Relaxed point defects in Li6CdGe3Te2Se4S4 (P1)

Each is one defect in a periodic cell, named by the atoms that it adds and removes. Nearby atoms may have rearranged, and its site needn't be the most stable one. Unless it was free, the lattice is the bulk crystal's, which may come from another functional.

Li in place of one S atom (Cd3Ge9Li19S11Se12Te6, charge +3), loosely relaxed in r2SCAN:
60
Lattice="-8.179 5.72 0.069 1.9452 2.8366 10.1874 8.1627 11.4169 -0.0977" pbc="T T T"
S 6.332 12.517 -0.083
Li -2.331 8.315 1.789
Li -2.137 2.397 1.948
Se -4.052 4.029 1.914
Se 4.099 9.709 1.903
Se -4.236 9.908 1.871
Te -0.19 4.343 2.013
Ge 2.075 8.529 2.041
Te -0.081 9.999 1.969
Li -2.099 13.828 1.952
Ge 2.005 2.866 2.095
Ge 2.136 14.176 2.092
Te -0.024 15.665 2.095
Cd 4.004 5.757 3.921
Se -2.072 7.287 4.045
Se 1.86 7.308 4.049
Li 0.157 11.699 4.049
Cd -4.185 5.502 4.069
Se -6.167 7.302 4.134
Cd 4.321 11.288 4.082
Se 2.2 12.97 4.105
Se 6.28 13.042 4.158
Se -1.947 12.84 4.267
Li -0.113 5.764 4.448
Li 8.135 11.455 4.424
Ge -2.818 8.208 5.963
S -0.194 4.271 6.218
Li 2.247 8.49 6.227
Ge -1.888 14.21 6.217
Ge 6.206 14.349 6.155
Li 1.986 14.399 6.243
S -0.126 15.5 6.189
Li 1.681 2.855 6.335
Se 4.307 9.805 6.282
Se -4.197 9.997 6.258
Se 4.207 15.704 6.265
S -1.886 7.591 7.769
S 6.255 12.944 7.837
Li 4.208 11.861 7.86
S -1.932 12.739 7.946
Li -1.922 10.179 7.994
Li -3.962 6.13 8.143
Li -0.027 17.057 8.115
Li 3.959 6.385 8.187
S 1.776 7.297 8.216
S 2.149 13.028 8.19
S 2.047 18.573 8.226
Li 0.05 5.472 8.269
Li 0.198 12.001 8.832
Li 6.401 13.903 9.95
Li -1.869 14.12 9.902
Ge 1.997 14.309 9.949
Ge 1.791 8.601 9.978
S -0.066 9.854 10
Te 4.018 10.016 9.998
Ge 1.879 19.821 10.005
Te -4.159 10.019 10.145
S 0.134 15.451 10.112
Te 4.219 15.665 10.073
Li -1.963 8.348 10.152

Li in place of one S atom (Cd3Ge9Li19S11Se12Te6, charge -1), loosely relaxed in r2SCAN:
60
Lattice="-8.179 5.72 0.069 1.9452 2.8366 10.1874 8.1627 11.4169 -0.0977" pbc="T T T"
S -1.898 12.664 0.009
Te 2.217 13.191 0.004
Se -4.181 9.854 1.818
Li -2.32 2.516 1.868
Se -4.095 4.326 1.882
Li -2.304 8.131 1.895
Se 3.975 9.84 1.907
Te -0.152 4.334 1.951
Ge -6.161 8.539 2.045
Ge 2.024 8.523 2.03
Te -0.111 10.039 2.031
Li -2.141 14.011 1.969
Te -0.144 15.878 1.951
Ge 2.13 14.369 2.463
Se -6.254 7.32 4.045
Se 1.976 7.26 4.017
Cd -4.014 5.74 4.121
Cd -4.025 11.368 4.096
Se -1.734 12.77 4.148
Se 5.9 12.898 4.085
Se -2.034 7.439 4.196
Cd 4.009 11.039 4.329
Li 7.977 11.485 4.303
Li -0.184 5.846 4.357
Li -0.247 10.867 4.607
Se 1.807 11.317 5.79
S -0.375 4.169 6.033
Li 2.239 8.777 6.108
Ge 5.996 14.291 6.053
S 0.111 15.432 6.063
Se 3.961 15.548 6.126
Li 1.717 2.977 6.199
Ge -1.97 8.893 6.217
Li 1.946 13.905 6.179
Ge -1.563 14.008 6.193
Se -4.242 9.986 6.271
Se 4.632 9.456 6.416
Li -0.134 10.56 7.489
Li 3.925 11.774 7.642
Li 4.147 6.312 7.729
S 6.05 12.898 7.765
Li -4.187 6.192 7.9
S -2.124 7.333 7.857
S -1.584 12.559 7.931
Li -0.26 5.735 7.985
Li -0.105 17.044 8.048
S 1.869 7.341 8.073
S 1.814 18.688 8.134
S 2.155 13.185 8.469
Li 0.3 12.311 9.531
Li -1.907 14.072 9.822
Li 6.213 14.113 9.809
Ge 9.902 14.285 9.823
Li -1.935 8.417 9.901
Ge 1.853 8.546 9.891
S 0.063 9.879 9.925
S -0.038 4.169 9.987
Te 4.052 10.022 9.957
Te -4.208 10.099 9.964
Ge 2.066 14.568 10.128

Li in place of one S atom (Cd3Ge9Li19S11Se12Te6, charge -3), loosely relaxed in r2SCAN:
60
Lattice="-8.179 5.72 0.069 1.9452 2.8366 10.1874 8.1627 11.4169 -0.0977" pbc="T T T"
Li 5.819 8.309 1.839
Se -4.147 4.201 1.909
Li -2.023 8.262 1.929
Se -4.125 9.729 1.885
Te -0.177 15.827 1.946
Li -2.264 2.489 1.962
Se 3.788 9.793 2.03
Te -0.101 4.271 2.059
Ge -6.133 8.486 2.091
Te -0.413 10.51 2.141
Ge 2.048 14.266 2.299
Ge 1.713 8.349 2.451
Li 0.68 12.364 3.771
Cd -3.951 5.681 4.094
Se -6.205 7.24 4.093
Cd -3.948 11.186 4.149
Se -1.902 7.27 4.199
Se -1.774 12.902 4.198
Se 5.879 12.871 4.18
Cd 3.919 11.006 4.34
Li 8 11.516 4.258
Li 0.006 5.747 4.478
Se 2.178 6.955 4.6
Se 1.641 11.377 5.782
Li -0.963 11.14 5.909
S 0.097 15.527 6.038
S -0.331 4.095 6.128
Ge 6.004 14.279 6.13
Se 3.962 15.537 6.135
Li 1.836 2.996 6.184
Ge -1.676 14.205 6.21
Ge -1.742 8.618 6.312
Li 2.147 8.795 6.303
Se -3.99 9.772 6.337
Li 1.907 13.958 6.329
Se 4.556 9.663 6.529
Li 4.106 6.252 7.63
S -1.656 12.615 7.816
Li 3.966 17.584 7.812
Li 8.029 11.46 7.883
S 6.044 12.951 7.887
S -2.052 7.101 7.964
Li 3.939 11.823 7.984
Li -0.128 5.653 8.077
S 1.83 18.721 8.123
S 1.907 7.258 8.183
Li 0.478 11.524 8.408
S 2.052 13.218 8.545
Ge 9.915 14.269 9.845
Li -1.825 8.341 9.927
Li -1.792 13.994 9.851
Ge 1.959 8.513 9.978
Te -4.174 10.029 10.007
Li 6.135 14.066 10.022
S 8.121 15.54 9.977
S -0.164 15.788 9.959
S 0.134 9.778 10.104
Te 4.111 9.919 10.118
Te 3.989 15.952 10.082
Ge 1.728 14.633 10.164

Li in place of one S atom (Cd3Ge9Li19S11Se12Te6, charge +2, atomic moments summing to 0.6 μB), loosely relaxed in r2SCAN:
60
Lattice="-8.179 5.72 0.069 1.9452 2.8366 10.1874 8.1627 11.4169 -0.0977" pbc="T T T"
Li -2.39 8.212 1.833
Li -2.096 2.405 1.939
Se -4.04 4.009 1.88
Se 4.09 9.723 1.886
Se -4.221 9.916 1.883
Ge 2.075 8.514 2.045
Te -0.113 9.961 1.976
Li -2.094 13.861 1.951
Ge 2.015 2.882 2.116
Te -0.175 4.367 2.056
Ge 2.134 14.197 2.096
Te -0.012 15.711 2.092
Cd -3.953 5.567 3.976
Se 1.9 7.275 4.033
Li 0.148 11.672 4.05
Se -6.073 7.315 4.149
Se -2.029 7.443 4.134
Cd 4.329 11.291 4.065
Cd -4.126 11.399 4.078
Se 2.192 12.969 4.102
Se 6.306 13.016 4.148
Se -1.932 12.869 4.252
Li -0.182 5.846 4.495
Li 0.038 17.207 4.511
Ge -3.297 7.895 6.085
Ge 6.21 14.346 6.139
S -0.191 4.256 6.203
Li 2.295 8.42 6.226
Ge -1.873 14.219 6.213
Li 2.004 14.418 6.237
S -0.113 15.52 6.2
Se 4.229 15.707 6.201
Se 4.31 9.813 6.271
Li 1.767 2.953 6.361
Se -4.229 10.097 6.359
S -1.936 7.572 7.827
Li -1.956 10.068 7.766
S 6.24 12.948 7.834
Li 4.191 11.859 7.871
S -1.926 12.748 7.932
Li 3.963 6.298 8.133
Li -0.017 17.083 8.126
Li -0.141 5.632 8.191
Li -3.926 6.105 8.186
S 1.804 7.273 8.236
S 2.13 13.035 8.193
S 2.062 18.591 8.236
Li 0.18 11.956 8.798
Li 6.428 13.932 9.936
Li -1.876 14.101 9.912
Ge 1.791 8.584 9.985
S -0.057 9.836 9.99
Te 4.019 10.007 9.991
Ge 1.973 14.288 9.978
Ge 1.9 19.881 9.987
Li -1.964 8.313 10.082
S 8.289 15.405 10.062
S 0.123 15.458 10.123
Te 4.195 15.642 10.095
Te -4.124 10.037 10.174

Li in place of one Se atom (Cd3Ge9Li19S12Se11Te6, charge +1), loosely relaxed in r2SCAN:
60
Lattice="-8.179 5.72 0.069 1.9452 2.8366 10.1874 8.1627 11.4169 -0.0977" pbc="T T T"
Te -5.981 7.182 0.047
S -1.762 12.521 0.034
S 6.354 12.462 0.093
Ge 0.046 17.054 0.063
Se -4.083 4.16 1.881
Li -2.111 8.139 1.859
Se 4.118 9.661 1.908
Se -4.028 9.825 1.926
Li -2.046 13.877 1.942
Li -2.164 2.543 1.971
Te -0.066 4.294 2.002
Ge 2.178 8.325 2.149
Te 0.039 9.892 2.09
Ge 2.196 14.194 2.137
Ge -6.023 8.616 2.235
Te 0.046 15.684 2.257
Cd -3.939 5.781 4.057
Se 2.246 7.019 4.135
Cd 4.32 11.281 4.073
Se 2.195 12.909 4.09
Se -1.807 7.313 4.16
Se -1.791 13.018 4.235
Se 6.294 13.064 4.151
Li 0.105 5.706 4.304
Se -6.023 7.497 4.323
Cd -3.67 11.16 4.262
Li 0.158 11.485 4.409
Li 0.093 17.326 4.638
Ge -2.212 9.235 5.655
S -0.09 9.849 6.086
Ge 6.078 14.467 6.067
Se 4.034 15.681 6.138
Li 1.978 8.583 6.182
Ge -1.93 14.288 6.24
S -0.347 4.43 6.265
Se 4.229 9.85 6.278
Li 1.864 14.279 6.294
S -0.144 15.595 6.287
Li -5.1 8.433 6.663
Li -0.748 6.877 6.906
S -2.843 8.068 7.544
S 6.237 13.102 7.834
Li 4.199 11.851 7.93
S -2.022 12.803 7.88
Li 4.02 17.489 7.927
Li 8.225 14.506 8.022
Li -0.023 11.324 8.052
Li 3.961 6.417 8.246
S 1.744 7.171 8.183
S 2.04 12.867 8.248
Li -0.055 16.986 8.269
S 1.902 18.683 8.384
Li -1.842 8.309 9.765
Ge 1.853 8.499 9.921
Li -1.734 13.964 9.918
Te 4.125 9.909 10.026
Ge 1.992 14.119 10.035
S 0.054 9.733 10.062
Li 6.286 13.963 10.068
Te 4.153 15.691 10.07

Li in place of one Se atom (Cd3Ge9Li19S12Se11Te6, charge +3), loosely relaxed in r2SCAN:
60
Lattice="-8.179 5.72 0.069 1.9452 2.8366 10.1874 8.1627 11.4169 -0.0977" pbc="T T T"
S 6.344 12.494 -0.047
Ge 0.08 17.087 0.02
Se -4.098 4.146 1.819
Li -2.121 8.33 1.784
Li -2.213 2.493 1.94
Se 4.099 9.692 1.89
Se -4.084 9.89 1.937
Li -1.989 13.96 1.916
Ge 2.043 8.539 2.034
Te -0.056 10.069 1.995
Te -0.11 4.292 2.056
Ge 2.153 14.211 2.089
Te 0.044 15.765 2.235
Ge -6.066 8.641 2.259
Cd 4.197 6.141 3.567
Cd -4.042 5.641 4.041
Se -1.847 7.258 4.037
Se 1.958 7.287 4.047
Cd 4.293 11.325 4.038
Se 2.162 12.937 4.044
Se 6.299 13.066 4.134
Se -1.8 12.987 4.224
Se -6.001 7.463 4.302
Li 0.148 11.485 4.315
Li 0.072 5.649 4.425
Li 8.266 11.638 4.551
Ge -1.545 8.481 5.933
S -0.001 9.917 6.13
Ge 6.098 14.391 6.09
Li 2.064 8.613 6.249
Se 4.233 9.878 6.226
Ge -1.939 14.324 6.221
Li 1.865 14.286 6.235
S -0.134 15.587 6.19
Se 4.077 15.644 6.154
S -0.273 4.307 6.341
Li -5.256 8.473 6.567
S -2.923 8.147 7.515
S 6.196 12.999 7.834
Li 4.115 11.849 7.889
S -2.001 12.853 7.869
Li 4.071 17.452 7.886
Li 8.222 14.189 7.985
S 1.815 7.261 8.243
Li -0.034 11.402 8.203
S 1.982 12.908 8.206
Li -0.115 16.925 8.179
Li 4.014 6.486 8.274
Li 0.154 5.546 8.405
S 2.004 18.66 8.385
Li -1.91 8.379 9.813
Li -1.767 14.038 9.891
Ge 1.921 14.236 9.929
Ge 1.841 8.565 10.021
Te 4.072 9.972 10.02
Li 6.247 13.954 10.031
Te 4.132 15.713 10.027
S 0.002 9.745 10.131
Te -4.05 10.099 10.229
S 0.121 15.47 10.164

Li in place of one Se atom (Cd3Ge9Li19S12Se11Te6, charge -1), loosely relaxed in r2SCAN:
60
Lattice="-8.179 5.72 0.069 1.9452 2.8366 10.1874 8.1627 11.4169 -0.0977" pbc="T T T"
Ge -0.107 5.901 -0.002
S 6.268 12.712 -0.041
Se 4.037 9.82 1.747
Se -4.103 4.216 1.819
Li -2.133 8.378 1.938
Te -0.065 10.158 1.933
Li -2.246 13.893 1.858
Li -2.106 2.658 2.013
Ge 2.115 14.293 1.961
Te -0.089 15.751 1.977
Se -4.09 9.978 2.053
Ge 2.125 3.002 2.192
Te -0.012 4.487 2.298
Ge 2.074 8.443 2.367
Cd 4.172 11.262 3.933
Se 2.089 13.03 3.933
Se -1.595 7.187 4.037
Cd -3.809 5.758 4.068
Se -6.044 7.37 4.211
Se -1.977 12.923 4.157
Se 6.129 13.045 4.171
Li 0.098 11.533 4.313
Li 8.139 11.562 4.298
Cd -3.484 10.771 4.644
Li 0.324 5.707 4.788
Ge -1.815 8.944 5.727
Se 2.596 5.39 6.009
S 0.258 9.788 5.951
Se 4.03 9.709 6.097
Ge -2.069 14.25 6.13
Li 1.693 14.351 6.144
S -0.321 15.623 6.077
Se 3.872 15.68 6.104
Li 1.342 3.161 6.175
Ge 5.855 14.321 6.176
S -0.639 4.292 6.429
Li 1.985 8.142 6.356
Li -4.305 9.061 7.263
S -2.291 7.732 7.646
Li 3.882 11.683 7.847
S -2.063 12.834 7.841
Li -4.098 6.18 7.88
Li 7.886 11.39 7.931
S 5.902 12.908 7.867
Li 3.839 6.42 7.977
Li -0.017 11.293 7.97
S 1.866 12.986 8.112
S 2.032 18.976 8.106
Li -0.321 5.861 8.286
S 1.74 7.268 8.603
Li -1.827 8.498 9.846
Li -1.87 14.08 9.89
Li 6.308 14.078 9.88
Ge 1.801 14.273 9.888
Te 4.058 15.783 9.912
Ge 1.889 2.969 10.032
S 0.031 15.591 9.966
Te 4.04 10.074 10.102
S 0.011 9.955 10.176
Te -4.091 10.168 10.205

Li in place of one Se atom (Cd3Ge9Li19S12Se11Te6, charge -3), loosely relaxed in r2SCAN:
60
Lattice="-8.179 5.72 0.069 1.9452 2.8366 10.1874 8.1627 11.4169 -0.0977" pbc="T T T"
S 6.22 12.714 -0.031
Se 4.04 9.809 1.709
Se -4.076 4.242 1.808
Li -2.202 8.387 1.929
Te -0.061 10.15 1.91
Li -2.166 13.959 1.891
Ge 2.127 14.345 1.91
Li -2.106 2.658 2.012
Te -0.169 4.544 2.144
Se -4.173 9.912 2.094
Te -0.028 15.844 2.068
Ge 2.067 8.429 2.338
Ge -6.159 8.466 2.514
Se 2.116 12.997 3.842
Cd 4.245 11.262 3.883
Se -1.47 7.244 4.041
Cd -3.634 5.727 4.121
Se 6.299 12.928 4.147
Se -2.032 12.933 4.187
Li 0.065 11.573 4.261
Cd -3.556 10.709 4.572
Li 0.255 17.286 4.558
Li 0.347 5.59 4.656
Se -5.705 7.111 5
Ge -1.838 8.961 5.722
Se 2.558 5.446 5.963
S 0.214 9.902 5.956
Se 3.981 15.471 6.045
Se 4.025 9.755 6.08
Li 1.727 14.298 6.088
Ge 5.956 14.181 6.17
Ge -2.08 14.258 6.164
S -0.291 15.571 6.155
Li 1.384 3.172 6.294
Li 1.906 8.204 6.282
S -0.617 4.246 6.396
Li -4.341 9.018 7.286
Li -4.269 6.244 7.45
S -2.305 7.66 7.586
Li -0.076 11.396 7.943
Li 3.921 11.695 7.879
S 6.015 12.801 7.889
S -2.138 12.873 7.893
Li 3.726 6.452 7.977
Li 8.091 11.451 7.976
S 1.892 13.006 8.113
Li -0.375 5.897 8.225
S 1.944 18.948 8.199
S 1.622 7.381 8.517
Li -1.947 8.577 9.769
Te 4.041 15.873 9.819
Li 6.281 14.093 9.852
Ge 1.833 14.308 9.887
Te -4.157 10.227 10.047
Li -1.899 14.053 10.022
S 0.045 15.6 10.002
Ge 1.905 3.041 10.058
S -0.119 10.1 10.066
Te 3.97 10.051 10.079
Ge 1.659 8.792 10.178

Li in place of one Se atom (Cd3Ge9Li19S12Se11Te6, charge +2, atomic moments summing to 0.6 μB), loosely relaxed in r2SCAN:
60
Lattice="-8.179 5.72 0.069 1.9452 2.8366 10.1874 8.1627 11.4169 -0.0977" pbc="T T T"
S 6.38 12.512 -0.034
Ge 0.068 17.081 0.017
Te -5.968 7.201 0.051
Li -2.133 8.222 1.825
Li -2.169 2.489 1.94
Se -4.083 4.118 1.902
Se 4.087 9.693 1.888
Se -4.064 9.858 1.905
Li -2.003 13.963 1.928
Te -0.084 4.3 2.04
Ge 2.055 8.499 2.049
Te -0.069 10.013 2.035
Ge 2.16 14.201 2.138
Te 0.049 15.752 2.243
Ge -6.053 8.623 2.251
Cd 4.228 6.032 3.606
Se -1.839 7.252 4.046
Cd -3.996 5.715 4.07
Se 2.003 7.25 4.062
Cd 4.264 11.295 4.054
Se 2.137 12.91 4.085
Se 6.265 13.03 4.134
Se -1.81 12.993 4.231
Se -5.994 7.522 4.345
Li 0.053 5.696 4.369
Li 0.124 11.464 4.384
Li 8.278 11.653 4.562
Ge -1.879 8.85 5.83
S 0.03 9.892 6.119
Ge 6.064 14.415 6.056
Se 4.025 15.631 6.145
S -0.322 4.326 6.233
Ge -1.956 14.318 6.236
S -0.153 15.591 6.217
Li 2.023 8.575 6.284
Se 4.21 9.864 6.26
Li 1.837 14.272 6.265
Li -4.828 8.318 6.678
Li -0.508 6.273 7.681
S -2.539 7.72 7.666
S 6.23 13.058 7.828
Li 4.156 11.874 7.914
S -2.013 12.84 7.879
Li 8.278 14.382 7.951
Li 4.034 17.362 7.971
Li -0.02 11.366 8.106
S 1.79 7.169 8.248
S 1.997 12.906 8.238
Li -0.078 16.998 8.182
Li 3.999 6.44 8.303
S 2.004 18.693 8.346
Li -1.861 8.329 9.911
Li -1.76 14.042 9.889
Ge 1.825 8.527 9.975
Te 4.064 9.952 10.022
Li 6.324 13.975 10.039
Ge 1.923 14.21 9.981
S 0.026 9.756 10.086
Te 4.141 15.672 10.092
S 0.132 15.473 10.17

Li in place of one Se atom (Cd3Ge9Li19S12Se11Te6, charge -2, atomic moments summing to 0.6 μB), loosely relaxed in r2SCAN:
60
Lattice="-8.179 5.72 0.069 1.9452 2.8366 10.1874 8.1627 11.4169 -0.0977" pbc="T T T"
Ge -0.203 5.918 0.013
Se 4.042 9.809 1.739
Se -4.089 4.218 1.836
Li -2.161 8.386 1.931
Te -0.066 10.159 1.924
Li -2.221 13.896 1.872
Li -2.117 2.622 1.976
Ge 2.119 14.317 1.954
Te -0.071 15.773 1.977
Se -4.077 9.999 2.088
Te -0.162 4.532 2.243
Ge 2.066 8.44 2.355
Ge -6.078 8.656 2.353
Cd 4.182 11.259 3.92
Se 2.09 13.023 3.914
Cd -3.75 5.777 4.108
Se -1.549 7.233 4.053
Se 6.174 12.999 4.15
Se -1.994 12.936 4.187
Li 0.082 11.547 4.301
Se -5.96 7.283 4.449
Li 0.052 17.28 4.412
Cd -3.507 10.76 4.638
Li 0.324 5.666 4.725
Ge -1.821 8.959 5.746
Se 2.572 5.413 5.998
S 0.246 9.843 5.967
Se 4.022 9.726 6.1
Li 1.705 14.346 6.125
S -0.31 15.622 6.11
Se 3.912 15.621 6.095
Li 1.376 3.144 6.197
Ge -2.071 14.266 6.158
Ge 5.885 14.273 6.162
Li 1.953 8.161 6.332
S -0.62 4.259 6.398
Li -4.298 9.052 7.328
S -2.272 7.68 7.624
Li -4.122 6.17 7.815
Li 8.008 11.459 7.932
Li 3.892 11.677 7.874
S -2.091 12.862 7.875
S 5.941 12.867 7.861
Li 3.795 6.422 7.991
Li -0.036 11.345 7.964
S 1.88 13.004 8.112
S 1.991 18.919 8.096
Li -0.307 5.85 8.247
S 1.695 7.318 8.572
Li -1.871 8.506 9.824
Li 6.301 14.063 9.863
Ge 1.814 14.296 9.889
Te 4.074 15.807 9.895
Ge 1.914 2.975 10
Li -1.87 14.082 9.958
S 0.043 15.611 9.963
S -0.057 10.027 10.115
Te -4.109 10.143 10.075
Te 3.993 10.054 10.11
S 8.204 15.521 10.104

Li in place of one Te atom (Cd3Ge9Li19S12Se12Te5, charge +1), relaxed in r2SCAN:
60
Lattice="-8.179 5.72 0.069 1.9452 2.8366 10.1874 8.1627 11.4169 -0.0977" pbc="T T T"
S -1.732 6.969 0.202
Ge 0.524 10.534 0.326
S -1.319 11.069 1.451
Ge 2.07 8.76 1.59
Se 4.241 9.724 1.625
Li -2.217 2.46 1.831
Li -2.07 13.57 1.83
Se -4.215 4.018 1.927
Li -2.029 8.695 1.945
Te -0.177 15.59 1.909
Te -0.158 4.288 2.026
Se -4.335 9.785 2.025
Ge 1.999 14.111 2.043
Ge 1.927 2.73 2.118
Se 1.786 7.61 3.68
Li -0.327 11.135 3.719
Cd 4.131 11.346 3.796
Cd -4.045 5.746 4.019
Cd 3.849 5.863 3.983
Se 1.818 12.731 3.974
Se 6.183 12.993 4.039
Se -2.034 7.491 4.145
Se -6.287 7.167 4.155
Li 8.038 11.341 4.227
Li -0.122 5.913 4.315
Se -2.099 13.068 4.268
S -0.275 10.053 6.033
Ge 6.115 14.385 5.998
S -0.245 4.256 6.065
Li 1.746 8.679 6.118
Ge -2.138 8.768 6.147
Ge 6.002 8.777 6.135
Se 3.999 9.978 6.063
Li -0.518 12.395 6.125
Se 4.089 15.646 6.089
Li 1.806 2.953 6.215
Se -4.168 10.049 6.238
S -0.219 15.558 6.175
Li 1.956 14.302 6.435
Li 8.038 11.785 7.56
S 6.055 13.036 7.743
Li 4.063 11.757 7.822
Li -4.048 6.161 7.869
Li 4.018 6.191 7.935
S -2.049 7.427 7.894
S -2.037 13.055 7.899
Li -0.121 5.747 8.041
S 1.967 18.611 8.136
S 1.883 7.314 8.172
Li 0.161 10.999 8.35
S 1.957 12.747 8.441
Li 6.407 14.12 9.797
Ge 1.906 2.785 9.923
Te 4.281 9.834 9.893
S 0.151 4.085 10.025
Li -1.758 8.402 10.041
Ge 1.976 8.513 10.003
Te -4.094 9.982 10.12
Li -1.507 13.788 10.116
Te 3.975 15.516 10.051

Li in place of one Te atom (Cd3Ge9Li19S12Se12Te5, charge +3), loosely relaxed in r2SCAN:
60
Lattice="-8.179 5.72 0.069 1.9452 2.8366 10.1874 8.1627 11.4169 -0.0977" pbc="T T T"
S -1.816 7.045 0.045
S -1.298 11.311 1.181
Se -4.128 4.04 1.828
Li -2.005 8.681 1.807
Li -2.182 2.448 1.876
Se 4.232 9.732 1.881
Se -4.291 9.829 1.934
Li -1.958 13.669 1.91
Te -0.102 15.648 1.936
Ge 2.071 14.207 1.998
Te -0.146 4.292 2.061
Ge 2.599 8.148 2.072
Ge -6.209 8.46 2.16
Li -0.203 11.314 3.862
Se 1.9 12.77 3.857
Cd -3.996 5.725 3.954
Se -1.965 7.448 4.028
Se -6.193 7.223 4.14
Se 1.918 7.324 4.059
Cd -4.18 11.284 4.125
Cd 4.202 11.432 4.106
Se 6.251 13.026 4.081
Li 8.119 11.405 4.251
Se -2.08 13.02 4.305
Li -0.164 5.794 4.364
S -0.259 9.977 6.019
Li 1.857 14.307 5.977
Ge 6.133 14.433 6.023
Se 4.074 15.639 6.02
S -0.205 4.251 6.123
Ge -2 8.548 6.119
Li 1.819 2.946 6.235
Ge 6.161 8.722 6.184
Se 4.106 9.912 6.247
Li -2.032 11.467 6.246
S -0.174 15.629 6.199
Li 1.82 8.733 6.321
Se -4.022 9.911 6.345
Li 8.022 11.868 7.516
Li 4.054 11.953 7.726
Li -4.085 6.178 7.758
S 6.047 13.078 7.763
S -1.991 7.249 7.868
S -2.015 13.022 7.98
Li -0.094 5.647 8.129
Li 3.98 6.236 8.079
S 1.878 12.935 8.109
S 1.866 7.292 8.24
Li -0.019 11.28 8.206
S 1.957 18.61 8.156
Ge 2.107 14.183 9.801
Ge 1.906 2.792 9.929
Li -1.771 8.399 9.927
Li 6.464 13.952 9.857
Te 4.154 15.667 9.924
Ge 1.829 8.505 10.044
Te 4.079 10.044 9.969
S 8.275 15.444 10.004
Te -4.098 9.982 10.112
Li -1.671 13.993 10.09

Li in place of one Te atom (Cd3Ge9Li19S12Se12Te5, charge -1), loosely relaxed in r2SCAN:
60
Lattice="-8.179 5.72 0.069 1.9452 2.8366 10.1874 8.1627 11.4169 -0.0977" pbc="T T T"
Te 2.001 7.383 0.07
S -1.9 6.854 0.174
Li -1.917 8.536 1.849
Se -4.122 9.851 1.803
Li -2.288 13.809 1.79
Li -2.142 2.475 1.876
Se -4.187 3.981 1.868
Se 3.995 9.717 1.885
Ge 1.996 14.068 1.906
Te -0.141 15.633 1.956
Te -0.029 4.254 2.084
Ge -6.049 8.501 2.094
Ge 1.723 8.838 2.424
Li 0.069 10.993 3.869
Cd 4.179 11.371 3.912
Cd -3.911 5.654 3.983
Cd -4.029 11.379 4.046
Se 1.913 12.835 3.957
Se -6.099 7.205 4.057
Se -1.879 7.409 4.103
Se -1.874 12.926 4.144
Se 6.234 13.014 4.098
Se 2.053 7.154 4.203
Li 8.14 11.441 4.223
Li -0.005 5.787 4.465
Ge 6.058 8.674 6.023
S -0.224 15.551 6.048
S -0.177 9.976 6.108
Ge 6.186 14.307 6.117
Se 4.187 15.646 6.108
Li 1.879 2.866 6.217
S -0.163 4.161 6.187
Ge -1.991 8.638 6.157
Se -4.024 9.873 6.225
Se 4.085 9.939 6.156
Li 1.978 14.373 6.151
Li 1.863 8.587 6.273
Li -0.129 12.544 6.281
Li 4.016 6.148 7.823
S 6.099 12.922 7.819
S -2.066 12.972 7.794
S -1.965 7.251 7.866
Li 3.937 11.865 7.922
S 1.723 12.819 7.965
Li 4.113 17.469 7.954
Li -0.036 5.667 8.149
Li -0.13 17.038 8.075
S 1.957 18.592 8.153
S 1.938 7.293 8.309
Li 0.074 11.041 8.373
Li -2.052 14.216 9.846
Ge 10.032 14.154 9.851
Li -1.853 8.285 9.98
Li 6.268 13.994 9.953
S 8.246 15.421 10.005
S -0.073 15.467 9.962
Te 3.884 15.46 9.973
Ge 1.953 8.58 10.089
Te -4.102 9.968 10.057
Ge 1.451 13.787 10.131

Li in place of one Te atom (Cd3Ge9Li19S12Se12Te5, charge -3), loosely relaxed in r2SCAN:
60
Lattice="-8.179 5.72 0.069 1.9452 2.8366 10.1874 8.1627 11.4169 -0.0977" pbc="T T T"
S 6.223 12.704 -0.071
Te 2.115 7.34 0.041
Ge -0.004 5.873 0.219
S -1.891 7.061 0.184
Se -4.233 4.287 1.829
Se 4.032 9.884 1.822
Ge -6.036 8.337 1.853
Li -2.192 14.031 1.944
Li -2.213 2.671 1.959
Se -4.153 9.985 1.99
Ge 1.99 14.35 2.038
Te -0.124 15.834 1.994
Li -2.218 8.449 2.077
Te -0.141 10.176 2.064
Te -0.012 4.34 2.293
Ge 2.059 8.541 2.483
Cd 4.096 11.37 3.973
Se 1.969 13.036 4.015
Cd -4.061 5.778 4.11
Cd -4.134 11.421 4.148
Se 6.15 12.988 4.111
Se -1.823 7.263 4.238
Se -6.137 7.365 4.165
Li 8.191 11.536 4.314
Se -2.037 13.077 4.263
Li -0.106 11.526 4.467
Li -0.02 5.65 4.627
Se 2.063 6.378 5.519
Se 4.019 15.55 6.108
Li 1.906 3.075 6.216
Ge -1.842 8.548 6.245
Ge 6.085 8.701 6.173
Se 4.012 9.928 6.208
Ge 6.027 14.225 6.152
Li 1.718 14.368 6.245
S -0.285 15.702 6.207
S -0.351 4.054 6.275
S -0.073 9.9 6.285
Se -3.784 9.826 6.393
Li 1.851 8.542 6.594
Li 3.76 6.449 7.468
Li 3.947 17.351 7.819
S 5.989 12.882 7.898
S -2.057 7.145 7.993
Li 8.136 11.564 8.047
Li 3.883 11.823 7.989
S -2.195 13.04 7.965
Li -0.041 5.475 8.157
S 2.003 18.759 8.173
Li -0.193 11.433 8.262
S 1.791 13.009 8.256
Li -4.004 8.522 8.528
S 1.803 7.327 8.701
Li -0.655 7.77 9.733
Li 6.345 14.075 9.9
Ge 2.092 3.209 9.976
Li -1.92 14.187 10.048
Ge 1.749 14.325 10.031
Te 4.029 15.72 10.042
S 0.001 15.656 10.075
